Relaxed structures from a DFT study of these cases:
- a 2-atom Al cluster on Ti(0001)
- a single Al adatom on Ti(0001)
- a 3-atom Al cluster on Ti(0001)
- a 4-atom Al cluster on Ti(0001)
- a 5-atom Al cluster on Ti(0001)
- a 6-atom Al cluster on Ti(0001)

They can include metastable forms and reference structures, such as a clean host or a free molecule. Learned potentials proposed many of the starting structures, and made any amorphous part.

A slab (AlTi64, net moment 14.6 μB), relaxed in PBEsol with the first 32 atoms held:
65
Lattice="11.6044 0 0 5.8022 10.0497 0 0 0 25.1666" pbc="T T F"
Ti 0 0 1.982
Ti 2.901 0 1.982
Ti 5.802 0 1.982
Ti 8.703 0 1.982
Ti 1.45 2.512 1.982
Ti 4.352 2.512 1.982
Ti 7.253 2.512 1.982
Ti 10.154 2.512 1.982
Ti 2.901 5.025 1.982
Ti 5.802 5.025 1.982
Ti 8.703 5.025 1.982
Ti 11.604 5.025 1.982
Ti 4.352 7.537 1.982
Ti 7.253 7.537 1.982
Ti 10.154 7.537 1.982
Ti 13.055 7.537 1.982
Ti 2.901 1.675 4.273
Ti 5.802 1.675 4.273
Ti 8.703 1.675 4.273
Ti 11.604 1.675 4.273
Ti 4.352 4.187 4.273
Ti 7.253 4.187 4.273
Ti 10.154 4.187 4.273
Ti 13.055 4.187 4.273
Ti 5.802 6.7 4.273
Ti 8.703 6.7 4.273
Ti 11.604 6.7 4.273
Ti 14.506 6.7 4.273
Ti 7.253 9.212 4.273
Ti 10.154 9.212 4.273
Ti 13.055 9.212 4.273
Ti 15.956 9.212 4.273
Ti 5.741 0.027 6.516
Ti 8.796 0.063 6.626
Ti 2.97 5.045 6.64
Ti 8.675 5.038 6.643
Ti 13.046 7.415 6.628
Ti 5.816 9.975 6.64
Ti 2.863 0.032 6.671
Ti 1.449 2.506 6.669
Ti 4.297 2.526 6.67
Ti 7.286 2.457 6.66
Ti 10.102 2.538 6.693
Ti 5.806 4.946 6.666
Ti 11.551 5.042 6.687
Ti 10.213 7.531 6.661
Ti 7.317 7.566 6.666
Ti 15.876 7.579 6.684
Ti 13.039 9.217 8.575
Ti 5.808 6.693 8.725
Ti 5.801 1.63 8.756
Ti 11.575 1.641 8.759
Ti 7.29 4.157 8.807
Ti 10.133 4.195 8.829
Ti 13.068 4.225 8.756
Ti 8.742 6.677 8.807
Ti 10.189 9.229 8.761
Ti 8.655 1.621 8.948
Ti 2.885 1.68 8.888
Ti 4.34 4.208 8.853
Ti 14.492 6.671 8.866
Ti 11.623 6.753 8.94
Ti 7.228 9.209 8.851
Ti 15.968 9.237 8.861
Al 11.884 9.897 10.759

A slab (AlTi64, net moment 14.7 μB), relaxed in PBEsol with the first 32 atoms held:
65
Lattice="11.6044 0 0 5.8022 10.0497 0 0 0 25.1666" pbc="T T F"
Ti 0 0 1.982
Ti 2.901 0 1.982
Ti 5.802 0 1.982
Ti 8.703 0 1.982
Ti 1.45 2.512 1.982
Ti 4.352 2.512 1.982
Ti 7.253 2.512 1.982
Ti 10.154 2.512 1.982
Ti 2.901 5.025 1.982
Ti 5.802 5.025 1.982
Ti 8.703 5.025 1.982
Ti 11.604 5.025 1.982
Ti 4.352 7.537 1.982
Ti 7.253 7.537 1.982
Ti 10.154 7.537 1.982
Ti 13.055 7.537 1.982
Ti 2.901 1.675 4.273
Ti 5.802 1.675 4.273
Ti 8.703 1.675 4.273
Ti 11.604 1.675 4.273
Ti 4.352 4.187 4.273
Ti 7.253 4.187 4.273
Ti 10.154 4.187 4.273
Ti 13.055 4.187 4.273
Ti 5.802 6.7 4.273
Ti 8.703 6.7 4.273
Ti 11.604 6.7 4.273
Ti 14.506 6.7 4.273
Ti 7.253 9.212 4.273
Ti 10.154 9.212 4.273
Ti 13.055 9.212 4.273
Ti 15.956 9.212 4.273
Ti 8.663 0.022 6.513
Ti 0.071 0.069 6.636
Ti 11.565 5.049 6.644
Ti 5.865 5.057 6.643
Ti 4.329 7.443 6.637
Ti 8.708 9.98 6.641
Ti 5.755 0.053 6.666
Ti 4.356 2.508 6.676
Ti 7.18 2.527 6.671
Ti 10.196 2.487 6.655
Ti 13.015 2.535 6.691
Ti 8.703 4.941 6.666
Ti 14.469 5.055 6.691
Ti 13.096 7.514 6.656
Ti 7.162 7.583 6.674
Ti 10.223 7.577 6.667
Ti 15.934 9.224 8.621
Ti 8.696 1.643 8.728
Ti 8.697 6.699 8.711
Ti 13.075 9.231 8.728
Ti 2.88 1.646 8.765
Ti 4.363 4.215 8.764
Ti 10.18 4.174 8.821
Ti 13.028 4.202 8.816
Ti 11.625 6.68 8.823
Ti 11.557 1.641 8.941
Ti 5.795 1.674 8.916
Ti 7.229 4.205 8.854
Ti 5.779 6.679 8.858
Ti 14.509 6.756 8.942
Ti 7.257 9.237 8.853
Ti 10.127 9.221 8.85
Al 14.652 9.961 10.757

A slab (AlTi64, net moment 4.9 μB), relaxed in r2SCAN+rVV10 with the first 32 atoms held:
65
Lattice="11.712 0 0 5.856 10.1429 0 0 0 25.4" pbc="T T F"
Ti 0 0 2
Ti 2.928 0 2
Ti 5.856 0 2
Ti 8.784 0 2
Ti 1.464 2.535 2
Ti 4.392 2.535 2
Ti 7.32 2.535 2
Ti 10.248 2.535 2
Ti 2.928 5.072 2
Ti 5.856 5.072 2
Ti 8.784 5.072 2
Ti 11.712 5.072 2
Ti 4.392 7.607 2
Ti 7.32 7.607 2
Ti 10.248 7.607 2
Ti 13.176 7.607 2
Ti 2.928 1.691 4.313
Ti 5.856 1.691 4.313
Ti 8.784 1.691 4.313
Ti 11.712 1.691 4.313
Ti 4.392 4.226 4.313
Ti 7.32 4.226 4.313
Ti 10.248 4.226 4.313
Ti 13.176 4.226 4.313
Ti 5.856 6.762 4.313
Ti 8.784 6.762 4.313
Ti 11.712 6.762 4.313
Ti 14.64 6.762 4.313
Ti 7.32 9.297 4.313
Ti 10.248 9.297 4.313
Ti 13.176 9.297 4.313
Ti 16.104 9.297 4.313
Ti 8.759 0.016 6.612
Ti 0.054 0.045 6.742
Ti 4.382 7.541 6.742
Ti 5.838 0.03 6.777
Ti 4.404 2.53 6.786
Ti 7.286 2.54 6.777
Ti 10.28 2.511 6.773
Ti 13.155 2.54 6.797
Ti 8.786 5.022 6.763
Ti 5.899 5.091 6.784
Ti 11.689 5.087 6.777
Ti 14.627 5.091 6.798
Ti 7.268 7.638 6.774
Ti 10.291 7.633 6.764
Ti 13.215 7.594 6.774
Ti 8.791 10.1 6.783
Ti 16.079 9.314 8.762
Ti 8.786 1.65 8.899
Ti 8.787 6.762 8.894
Ti 13.213 9.319 8.899
Ti 2.918 1.677 8.955
Ti 4.401 4.243 8.954
Ti 7.322 4.208 8.992
Ti 10.258 4.19 8.975
Ti 13.164 4.235 8.972
Ti 5.829 6.78 8.998
Ti 11.749 6.774 8.975
Ti 7.293 9.313 8.997
Ti 10.267 9.308 8.992
Ti 11.657 1.65 9.071
Ti 5.892 1.671 9.052
Ti 14.648 6.833 9.071
Al 14.841 10.029 10.916

A slab (AlTi64, net moment 5.2 μB), relaxed in RPBE with the first 32 atoms held:
65
Lattice="11.8676 0 0 5.9338 10.2777 0 0 0 25.7376" pbc="T T F"
Ti 0 0 2.027
Ti 2.967 0 2.027
Ti 5.934 0 2.027
Ti 8.9 0 2.027
Ti 1.483 2.569 2.027
Ti 4.451 2.569 2.027
Ti 7.418 2.569 2.027
Ti 10.384 2.569 2.027
Ti 2.967 5.139 2.027
Ti 5.934 5.139 2.027
Ti 8.9 5.139 2.027
Ti 11.867 5.139 2.027
Ti 4.451 7.708 2.027
Ti 7.418 7.708 2.027
Ti 10.384 7.708 2.027
Ti 13.351 7.708 2.027
Ti 2.967 1.713 4.37
Ti 5.934 1.713 4.37
Ti 8.9 1.713 4.37
Ti 11.867 1.713 4.37
Ti 4.451 4.282 4.37
Ti 7.418 4.282 4.37
Ti 10.384 4.282 4.37
Ti 13.351 4.282 4.37
Ti 5.934 6.852 4.37
Ti 8.9 6.852 4.37
Ti 11.867 6.852 4.37
Ti 14.835 6.852 4.37
Ti 7.418 9.421 4.37
Ti 10.384 9.421 4.37
Ti 13.351 9.421 4.37
Ti 16.318 9.421 4.37
Ti 8.871 0.017 6.683
Ti 0.047 0.049 6.799
Ti 5.914 0.027 6.823
Ti 10.422 2.539 6.822
Ti 7.383 2.575 6.823
Ti 5.966 5.147 6.83
Ti 8.902 5.102 6.831
Ti 11.852 5.147 6.825
Ti 4.432 7.644 6.798
Ti 7.38 7.729 6.829
Ti 10.416 7.726 6.831
Ti 13.396 7.691 6.822
Ti 8.911 10.246 6.83
Ti 4.46 2.564 6.855
Ti 13.33 2.567 6.86
Ti 14.824 5.159 6.858
Ti 16.286 9.44 8.865
Ti 2.962 1.7 9.032
Ti 8.903 1.67 8.969
Ti 4.458 4.293 9.03
Ti 7.419 4.275 9.048
Ti 10.394 4.262 9.028
Ti 13.346 4.286 9.04
Ti 5.927 6.856 9.046
Ti 8.9 6.852 8.992
Ti 11.89 6.853 9.028
Ti 7.41 9.424 9.045
Ti 10.393 9.424 9.048
Ti 13.391 9.441 8.97
Ti 5.952 1.702 9.105
Ti 11.831 1.678 9.132
Ti 14.846 6.899 9.131
Al 14.989 10.191 11.044

A slab (Al2Ti64, net moment 14.4 μB), relaxed in PBEsol with the first 32 atoms held:
66
Lattice="11.6044 0 0 5.8022 10.0497 0 0 0 25.1666" pbc="T T F"
Ti 0 0 1.982
Ti 2.901 0 1.982
Ti 5.802 0 1.982
Ti 8.703 0 1.982
Ti 1.45 2.512 1.982
Ti 4.352 2.512 1.982
Ti 7.253 2.512 1.982
Ti 10.154 2.512 1.982
Ti 2.901 5.025 1.982
Ti 5.802 5.025 1.982
Ti 8.703 5.025 1.982
Ti 11.604 5.025 1.982
Ti 4.352 7.537 1.982
Ti 7.253 7.537 1.982
Ti 10.154 7.537 1.982
Ti 13.055 7.537 1.982
Ti 2.901 1.675 4.273
Ti 5.802 1.675 4.273
Ti 8.703 1.675 4.273
Ti 11.604 1.675 4.273
Ti 4.352 4.187 4.273
Ti 7.253 4.187 4.273
Ti 10.154 4.187 4.273
Ti 13.055 4.187 4.273
Ti 5.802 6.7 4.273
Ti 8.703 6.7 4.273
Ti 11.604 6.7 4.273
Ti 14.506 6.7 4.273
Ti 7.253 9.212 4.273
Ti 10.154 9.212 4.273
Ti 13.055 9.212 4.273
Ti 15.956 9.212 4.273
Ti 1.447 2.385 6.55
Ti 3.012 5.092 6.55
Ti 4.269 2.56 6.554
Ti 7.33 2.575 6.613
Ti 11.418 5.132 6.586
Ti 11.588 9.953 6.612
Ti 8.667 0.022 6.678
Ti 11.573 0.059 6.701
Ti 10.272 2.547 6.71
Ti 5.847 4.951 6.681
Ti 8.622 4.988 6.675
Ti 13.084 7.417 6.71
Ti 15.889 7.537 6.699
Ti 7.192 7.573 6.657
Ti 10.146 7.626 6.676
Ti 8.788 10.047 6.68
Ti 12.991 4.225 8.45
Ti 5.857 1.643 8.593
Ti 8.758 1.685 8.808
Ti 5.794 6.668 8.801
Ti 8.705 6.698 8.756
Ti 7.277 9.235 8.803
Ti 13.072 9.16 8.806
Ti 15.964 9.208 8.809
Ti 2.949 1.722 8.865
Ti 11.751 1.772 8.947
Ti 4.334 4.121 8.868
Ti 10.11 4.226 8.87
Ti 14.496 6.523 8.946
Ti 11.549 6.718 8.871
Ti 7.213 4.095 8.956
Ti 10.214 9.294 8.956
Al 2.33 3.675 10.716
Al 4.764 2.271 10.818

A slab (Al2Ti64, net moment 15.4 μB), relaxed in PBEsol with the first 32 atoms held:
66
Lattice="11.6044 0 0 5.8022 10.0497 0 0 0 25.1666" pbc="T T F"
Ti 0 0 1.982
Ti 2.901 0 1.982
Ti 5.802 0 1.982
Ti 8.703 0 1.982
Ti 1.45 2.512 1.982
Ti 4.352 2.512 1.982
Ti 7.253 2.512 1.982
Ti 10.154 2.512 1.982
Ti 2.901 5.025 1.982
Ti 5.802 5.025 1.982
Ti 8.703 5.025 1.982
Ti 11.604 5.025 1.982
Ti 4.352 7.537 1.982
Ti 7.253 7.537 1.982
Ti 10.154 7.537 1.982
Ti 13.055 7.537 1.982
Ti 2.901 1.675 4.273
Ti 5.802 1.675 4.273
Ti 8.703 1.675 4.273
Ti 11.604 1.675 4.273
Ti 4.352 4.187 4.273
Ti 7.253 4.187 4.273
Ti 10.154 4.187 4.273
Ti 13.055 4.187 4.273
Ti 5.802 6.7 4.273
Ti 8.703 6.7 4.273
Ti 11.604 6.7 4.273
Ti 14.506 6.7 4.273
Ti 7.253 9.212 4.273
Ti 10.154 9.212 4.273
Ti 13.055 9.212 4.273
Ti 15.956 9.212 4.273
Ti 4.253 2.563 6.529
Ti 11.595 9.937 6.528
Ti 8.684 0.067 6.634
Ti 7.346 2.568 6.59
Ti 5.849 4.98 6.633
Ti 14.427 5.073 6.622
Ti 13.059 7.453 6.622
Ti 7.252 7.58 6.649
Ti 2.995 0.059 6.722
Ti 1.459 2.491 6.707
Ti 10.131 2.46 6.69
Ti 8.647 5.035 6.688
Ti 11.533 4.981 6.667
Ti 10.132 7.558 6.706
Ti 5.836 10.033 6.651
Ti 15.872 7.49 6.75
Ti 5.779 1.66 8.496
Ti 4.316 4.266 8.69
Ti 13.099 9.151 8.691
Ti 11.584 1.655 8.822
Ti 10.083 4.149 8.809
Ti 13.017 4.204 8.839
Ti 5.854 6.67 8.811
Ti 8.671 6.693 8.822
Ti 11.597 6.66 8.833
Ti 7.293 9.238 8.801
Ti 15.954 9.274 8.81
Ti 3.018 1.766 8.92
Ti 7.147 4.105 8.947
Ti 14.456 6.674 8.949
Ti 10.287 9.269 8.921
Ti 8.576 1.628 8.95
Al 6.459 0.474 10.761
Al 5.099 2.855 10.758

A slab (Al2Ti64, net moment 6.2 μB), relaxed in r2SCAN+rVV10 with the first 32 atoms held:
66
Lattice="11.712 0 0 5.856 10.1429 0 0 0 25.4" pbc="T T F"
Ti 0 0 2
Ti 2.928 0 2
Ti 5.856 0 2
Ti 8.784 0 2
Ti 1.464 2.535 2
Ti 4.392 2.535 2
Ti 7.32 2.535 2
Ti 10.248 2.535 2
Ti 2.928 5.072 2
Ti 5.856 5.072 2
Ti 8.784 5.072 2
Ti 11.712 5.072 2
Ti 4.392 7.607 2
Ti 7.32 7.607 2
Ti 10.248 7.607 2
Ti 13.176 7.607 2
Ti 2.928 1.691 4.313
Ti 5.856 1.691 4.313
Ti 8.784 1.691 4.313
Ti 11.712 1.691 4.313
Ti 4.392 4.226 4.313
Ti 7.32 4.226 4.313
Ti 10.248 4.226 4.313
Ti 13.176 4.226 4.313
Ti 5.856 6.762 4.313
Ti 8.784 6.762 4.313
Ti 11.712 6.762 4.313
Ti 14.64 6.762 4.313
Ti 7.32 9.297 4.313
Ti 10.248 9.297 4.313
Ti 13.176 9.297 4.313
Ti 16.104 9.297 4.313
Ti 1.465 2.415 6.655
Ti 4.301 2.588 6.655
Ti 7.386 2.589 6.729
Ti 3.033 5.13 6.655
Ti 11.585 5.144 6.7
Ti 11.698 10.059 6.729
Ti 2.997 0.015 6.79
Ti 8.747 0.021 6.763
Ti 11.683 0.042 6.806
Ti 10.335 2.56 6.824
Ti 5.877 5.004 6.79
Ti 8.737 5.066 6.817
Ti 13.198 7.519 6.824
Ti 7.288 7.625 6.771
Ti 16.053 7.61 6.807
Ti 10.228 7.65 6.817
Ti 13.152 4.24 8.6
Ti 5.874 1.679 8.737
Ti 8.821 1.687 8.97
Ti 2.973 1.758 9.002
Ti 4.356 4.152 9.002
Ti 10.228 4.241 9.033
Ti 5.834 6.723 8.959
Ti 8.759 6.776 8.971
Ti 11.688 6.771 9.033
Ti 7.343 9.335 8.958
Ti 13.198 9.267 8.97
Ti 16.092 9.305 8.97
Ti 11.832 1.805 9.093
Ti 7.264 4.154 9.09
Ti 14.601 6.601 9.093
Ti 10.282 9.382 9.09
Al 2.368 3.704 10.876
Al 4.795 2.303 10.979

A slab (Al2Ti64, net moment 6.9 μB), relaxed in RPBE with the first 32 atoms held:
66
Lattice="11.8676 0 0 5.9338 10.2777 0 0 0 25.7376" pbc="T T F"
Ti 0 0 2.027
Ti 2.967 0 2.027
Ti 5.934 0 2.027
Ti 8.9 0 2.027
Ti 1.483 2.569 2.027
Ti 4.451 2.569 2.027
Ti 7.418 2.569 2.027
Ti 10.384 2.569 2.027
Ti 2.967 5.139 2.027
Ti 5.934 5.139 2.027
Ti 8.9 5.139 2.027
Ti 11.867 5.139 2.027
Ti 4.451 7.708 2.027
Ti 7.418 7.708 2.027
Ti 10.384 7.708 2.027
Ti 13.351 7.708 2.027
Ti 2.967 1.713 4.37
Ti 5.934 1.713 4.37
Ti 8.9 1.713 4.37
Ti 11.867 1.713 4.37
Ti 4.451 4.282 4.37
Ti 7.418 4.282 4.37
Ti 10.384 4.282 4.37
Ti 13.351 4.282 4.37
Ti 5.934 6.852 4.37
Ti 8.9 6.852 4.37
Ti 11.867 6.852 4.37
Ti 14.835 6.852 4.37
Ti 7.418 9.421 4.37
Ti 10.384 9.421 4.37
Ti 13.351 9.421 4.37
Ti 16.318 9.421 4.37
Ti 1.477 2.451 6.72
Ti 4.366 2.618 6.712
Ti 3.067 5.203 6.721
Ti 3.043 0.005 6.842
Ti 8.865 0.02 6.817
Ti 7.492 2.632 6.783
Ti 5.967 5.069 6.843
Ti 11.718 5.225 6.763
Ti 7.374 7.733 6.828
Ti 11.85 10.182 6.783
Ti 11.848 0.053 6.861
Ti 10.479 2.59 6.873
Ti 8.842 5.119 6.854
Ti 13.381 7.615 6.872
Ti 16.262 7.699 6.861
Ti 10.371 7.769 6.854
Ti 13.316 4.303 8.703
Ti 5.961 1.697 8.813
Ti 8.939 1.704 9.027
Ti 5.924 6.822 9.02
Ti 8.892 6.857 9.008
Ti 7.438 9.444 9.02
Ti 13.378 9.392 9.027
Ti 16.309 9.427 9.014
Ti 3.012 1.773 9.071
Ti 11.993 1.81 9.147
Ti 4.42 4.212 9.074
Ti 7.37 4.21 9.148
Ti 10.352 4.299 9.081
Ti 14.813 6.695 9.147
Ti 11.837 6.871 9.081
Ti 10.423 9.498 9.149
Al 2.427 3.732 11.002
Al 4.856 2.331 11.076

A slab (Al3Ti64, net moment 13.7 μB), relaxed in PBEsol with the first 32 atoms held:
67
Lattice="11.6044 0 0 5.8022 10.0497 0 0 0 25.1666" pbc="T T F"
Ti 0 0 1.982
Ti 2.901 0 1.982
Ti 5.802 0 1.982
Ti 8.703 0 1.982
Ti 1.45 2.512 1.982
Ti 4.352 2.512 1.982
Ti 7.253 2.512 1.982
Ti 10.154 2.512 1.982
Ti 2.901 5.025 1.982
Ti 5.802 5.025 1.982
Ti 8.703 5.025 1.982
Ti 11.604 5.025 1.982
Ti 4.352 7.537 1.982
Ti 7.253 7.537 1.982
Ti 10.154 7.537 1.982
Ti 13.055 7.537 1.982
Ti 2.901 1.675 4.273
Ti 5.802 1.675 4.273
Ti 8.703 1.675 4.273
Ti 11.604 1.675 4.273
Ti 4.352 4.187 4.273
Ti 7.253 4.187 4.273
Ti 10.154 4.187 4.273
Ti 13.055 4.187 4.273
Ti 5.802 6.7 4.273
Ti 8.703 6.7 4.273
Ti 11.604 6.7 4.273
Ti 14.506 6.7 4.273
Ti 7.253 9.212 4.273
Ti 10.154 9.212 4.273
Ti 13.055 9.212 4.273
Ti 15.956 9.212 4.273
Ti 8.662 9.998 6.547
Ti 5.827 0.051 6.6
Ti 10.12 2.377 6.557
Ti 4.436 2.564 6.608
Ti 12.942 2.577 6.554
Ti 8.505 5.122 6.612
Ti 11.719 5.091 6.555
Ti 10.158 7.351 6.648
Ti 8.683 0.027 6.704
Ti 7.335 2.538 6.736
Ti 2.932 4.935 6.687
Ti 5.714 5.004 6.677
Ti 7.297 7.628 6.695
Ti 12.962 7.576 6.742
Ti 15.935 7.575 6.653
Ti 5.896 10.039 6.705
Ti 10.092 4.22 8.482
Ti 2.918 1.677 8.582
Ti 10.228 9.137 8.62
Ti 11.603 1.764 8.85
Ti 5.822 6.71 8.763
Ti 14.514 6.677 8.784
Ti 15.97 9.231 8.815
Ti 5.766 1.601 8.867
Ti 4.314 4.098 8.948
Ti 7.189 4.221 8.876
Ti 13.002 4.15 8.868
Ti 8.682 6.726 8.94
Ti 13.021 9.266 8.881
Ti 8.809 1.75 8.951
Ti 11.592 6.526 8.974
Ti 7.404 9.316 8.971
Al 3.729 0.346 10.759
Al 11.056 3.687 10.757
Al 1.87 2.324 10.894

A slab (Al3Ti64, net moment 13.4 μB), relaxed in PBEsol with the first 32 atoms held:
67
Lattice="11.6044 0 0 5.8022 10.0497 0 0 0 25.1666" pbc="T T F"
Ti 0 0 1.982
Ti 2.901 0 1.982
Ti 5.802 0 1.982
Ti 8.703 0 1.982
Ti 1.45 2.512 1.982
Ti 4.352 2.512 1.982
Ti 7.253 2.512 1.982
Ti 10.154 2.512 1.982
Ti 2.901 5.025 1.982
Ti 5.802 5.025 1.982
Ti 8.703 5.025 1.982
Ti 11.604 5.025 1.982
Ti 4.352 7.537 1.982
Ti 7.253 7.537 1.982
Ti 10.154 7.537 1.982
Ti 13.055 7.537 1.982
Ti 2.901 1.675 4.273
Ti 5.802 1.675 4.273
Ti 8.703 1.675 4.273
Ti 11.604 1.675 4.273
Ti 4.352 4.187 4.273
Ti 7.253 4.187 4.273
Ti 10.154 4.187 4.273
Ti 13.055 4.187 4.273
Ti 5.802 6.7 4.273
Ti 8.703 6.7 4.273
Ti 11.604 6.7 4.273
Ti 14.506 6.7 4.273
Ti 7.253 9.212 4.273
Ti 10.154 9.212 4.273
Ti 13.055 9.212 4.273
Ti 15.956 9.212 4.273
Ti 11.515 5.099 6.543
Ti 14.519 9.986 6.55
Ti 5.789 0.045 6.607
Ti 1.474 2.365 6.577
Ti 7.174 2.587 6.605
Ti 10.287 2.566 6.553
Ti 3.099 5.121 6.614
Ti 13.059 7.364 6.644
Ti 2.937 0.017 6.689
Ti 11.498 0.017 6.719
Ti 4.269 2.535 6.74
Ti 5.888 5.01 6.676
Ti 8.662 4.954 6.671
Ti 7.272 7.58 6.653
Ti 15.926 7.628 6.696
Ti 10.253 7.558 6.759
Ti 13.124 4.207 8.495
Ti 8.698 1.693 8.561
Ti 12.97 9.117 8.647
Ti 10.196 4.169 8.803
Ti 5.788 6.705 8.768
Ti 8.679 6.674 8.795
Ti 7.24 9.241 8.801
Ti 5.867 1.602 8.861
Ti 2.798 1.724 8.942
Ti 11.598 1.778 8.927
Ti 4.426 4.219 8.872
Ti 14.528 6.72 8.941
Ti 10.183 9.273 8.879
Ti 7.296 4.102 8.963
Ti 11.643 6.524 8.984
Ti 15.798 9.317 8.955
Al 7.888 0.403 10.75
Al 12.044 3.851 10.761
Al 9.618 2.498 10.879

A slab (Al3Ti64, net moment 7.4 μB), relaxed in r2SCAN+rVV10 with the first 32 atoms held:
67
Lattice="11.712 0 0 5.856 10.1429 0 0 0 25.4" pbc="T T F"
Ti 0 0 2
Ti 2.928 0 2
Ti 5.856 0 2
Ti 8.784 0 2
Ti 1.464 2.535 2
Ti 4.392 2.535 2
Ti 7.32 2.535 2
Ti 10.248 2.535 2
Ti 2.928 5.072 2
Ti 5.856 5.072 2
Ti 8.784 5.072 2
Ti 11.712 5.072 2
Ti 4.392 7.607 2
Ti 7.32 7.607 2
Ti 10.248 7.607 2
Ti 13.176 7.607 2
Ti 2.928 1.691 4.313
Ti 5.856 1.691 4.313
Ti 8.784 1.691 4.313
Ti 11.712 1.691 4.313
Ti 4.392 4.226 4.313
Ti 7.32 4.226 4.313
Ti 10.248 4.226 4.313
Ti 13.176 4.226 4.313
Ti 5.856 6.762 4.313
Ti 8.784 6.762 4.313
Ti 11.712 6.762 4.313
Ti 14.64 6.762 4.313
Ti 7.32 9.297 4.313
Ti 10.248 9.297 4.313
Ti 13.176 9.297 4.313
Ti 16.104 9.297 4.313
Ti 13.06 2.611 6.649
Ti 5.856 0.03 6.721
Ti 10.228 2.413 6.658
Ti 4.466 2.588 6.72
Ti 8.629 5.148 6.721
Ti 11.817 5.14 6.66
Ti 8.759 10.096 6.664
Ti 0.1 0.008 6.807
Ti 8.772 0.036 6.819
Ti 7.388 2.553 6.838
Ti 2.953 4.99 6.791
Ti 5.795 5.071 6.816
Ti 10.261 7.47 6.79
Ti 13.104 7.615 6.819
Ti 16.078 7.635 6.757
Ti 7.344 7.682 6.832
Ti 10.22 4.241 8.615
Ti 2.914 1.718 8.711
Ti 10.294 9.255 8.832
Ti 14.636 6.729 8.944
Ti 5.856 6.797 8.949
Ti 5.832 1.628 9.002
Ti 11.724 1.789 8.969
Ti 7.269 4.229 9.034
Ti 13.121 4.177 8.981
Ti 13.163 9.309 8.991
Ti 16.156 9.336 8.965
Ti 8.875 1.796 9.1
Ti 4.334 4.136 9.1
Ti 11.673 6.608 9.124
Ti 8.777 6.775 9.076
Ti 7.45 9.415 9.136
Al 11.189 3.746 10.896
Al 3.68 0.5 10.955
Al 1.871 2.402 11.066

A slab (Al3Ti64, net moment 8.4 μB), relaxed in RPBE with the first 32 atoms held:
67
Lattice="11.8676 0 0 5.9338 10.2777 0 0 0 25.7376" pbc="T T F"
Ti 0 0 2.027
Ti 2.967 0 2.027
Ti 5.934 0 2.027
Ti 8.9 0 2.027
Ti 1.483 2.569 2.027
Ti 4.451 2.569 2.027
Ti 7.418 2.569 2.027
Ti 10.384 2.569 2.027
Ti 2.967 5.139 2.027
Ti 5.934 5.139 2.027
Ti 8.9 5.139 2.027
Ti 11.867 5.139 2.027
Ti 4.451 7.708 2.027
Ti 7.418 7.708 2.027
Ti 10.384 7.708 2.027
Ti 13.351 7.708 2.027
Ti 2.967 1.713 4.37
Ti 5.934 1.713 4.37
Ti 8.9 1.713 4.37
Ti 11.867 1.713 4.37
Ti 4.451 4.282 4.37
Ti 7.418 4.282 4.37
Ti 10.384 4.282 4.37
Ti 13.351 4.282 4.37
Ti 5.934 6.852 4.37
Ti 8.9 6.852 4.37
Ti 11.867 6.852 4.37
Ti 14.835 6.852 4.37
Ti 7.418 9.421 4.37
Ti 10.384 9.421 4.37
Ti 13.351 9.421 4.37
Ti 16.318 9.421 4.37
Ti 10.362 2.454 6.73
Ti 13.261 2.626 6.73
Ti 11.973 5.202 6.726
Ti 8.862 10.229 6.703
Ti 5.939 0.048 6.782
Ti 4.533 2.615 6.785
Ti 2.998 5.064 6.835
Ti 5.875 5.123 6.846
Ti 8.745 5.223 6.785
Ti 10.396 7.557 6.838
Ti 16.3 7.743 6.824
Ti 8.891 0.032 6.865
Ti 7.482 2.58 6.897
Ti 13.274 7.727 6.871
Ti 7.464 7.777 6.861
Ti 6.015 10.275 6.854
Ti 10.357 4.303 8.731
Ti 3.005 1.698 8.825
Ti 10.401 9.394 8.879
Ti 14.825 6.831 9.002
Ti 5.945 6.871 8.993
Ti 13.325 9.444 9.046
Ti 16.338 9.445 9.027
Ti 5.905 1.657 9.097
Ti 9 1.794 9.147
Ti 11.88 1.81 9.057
Ti 4.409 4.223 9.125
Ti 13.314 4.234 9.061
Ti 7.376 4.302 9.08
Ti 8.886 6.869 9.148
Ti 7.535 9.51 9.14
Ti 11.859 6.7 9.165
Al 11.379 3.781 11.033
Al 3.568 0.302 11.07
Al 1.919 2.445 11.177

A slab (Al4Ti64, net moment 12.4 μB), relaxed in PBEsol with the first 32 atoms held:
68
Lattice="11.6044 0 0 5.8022 10.0497 0 0 0 25.1666" pbc="T T F"
Ti 0 0 1.982
Ti 2.901 0 1.982
Ti 5.802 0 1.982
Ti 8.703 0 1.982
Ti 1.45 2.512 1.982
Ti 4.352 2.512 1.982
Ti 7.253 2.512 1.982
Ti 10.154 2.512 1.982
Ti 2.901 5.025 1.982
Ti 5.802 5.025 1.982
Ti 8.703 5.025 1.982
Ti 11.604 5.025 1.982
Ti 4.352 7.537 1.982
Ti 7.253 7.537 1.982
Ti 10.154 7.537 1.982
Ti 13.055 7.537 1.982
Ti 2.901 1.675 4.273
Ti 5.802 1.675 4.273
Ti 8.703 1.675 4.273
Ti 11.604 1.675 4.273
Ti 4.352 4.187 4.273
Ti 7.253 4.187 4.273
Ti 10.154 4.187 4.273
Ti 13.055 4.187 4.273
Ti 5.802 6.7 4.273
Ti 8.703 6.7 4.273
Ti 11.604 6.7 4.273
Ti 14.506 6.7 4.273
Ti 7.253 9.212 4.273
Ti 10.154 9.212 4.273
Ti 13.055 9.212 4.273
Ti 15.956 9.212 4.273
Ti 1.485 2.418 6.537
Ti 7.134 2.549 6.528
Ti 10.229 2.625 6.539
Ti 11.491 0.016 6.553
Ti 3.009 5.148 6.61
Ti 7.28 7.397 6.603
Ti 14.53 9.905 6.635
Ti 11.656 10.015 6.65
Ti 3.026 0.117 6.668
Ti 4.206 2.641 6.678
Ti 8.682 4.891 6.711
Ti 5.788 4.998 6.719
Ti 11.452 5.098 6.653
Ti 13.011 7.504 6.741
Ti 4.452 7.608 6.703
Ti 10.111 7.614 6.728
Ti 8.682 1.7 8.515
Ti 13.091 4.244 8.553
Ti 7.276 9.161 8.57
Ti 5.676 1.675 8.707
Ti 11.599 1.68 8.674
Ti 8.736 6.609 8.826
Ti 14.565 6.807 8.837
Ti 7.233 4.044 8.891
Ti 5.83 6.738 8.884
Ti 11.571 6.654 8.912
Ti 10.151 9.294 8.938
Ti 13.065 9.338 8.919
Ti 10.205 4.075 9.05
Ti 4.273 4.218 8.951
Ti 16.044 9.323 9.046
Ti 2.712 1.702 9.053
Al 0.831 0.271 10.804
Al 7.335 1.732 10.768
Al 12.393 3.15 10.794
Al 10.019 1.667 10.87
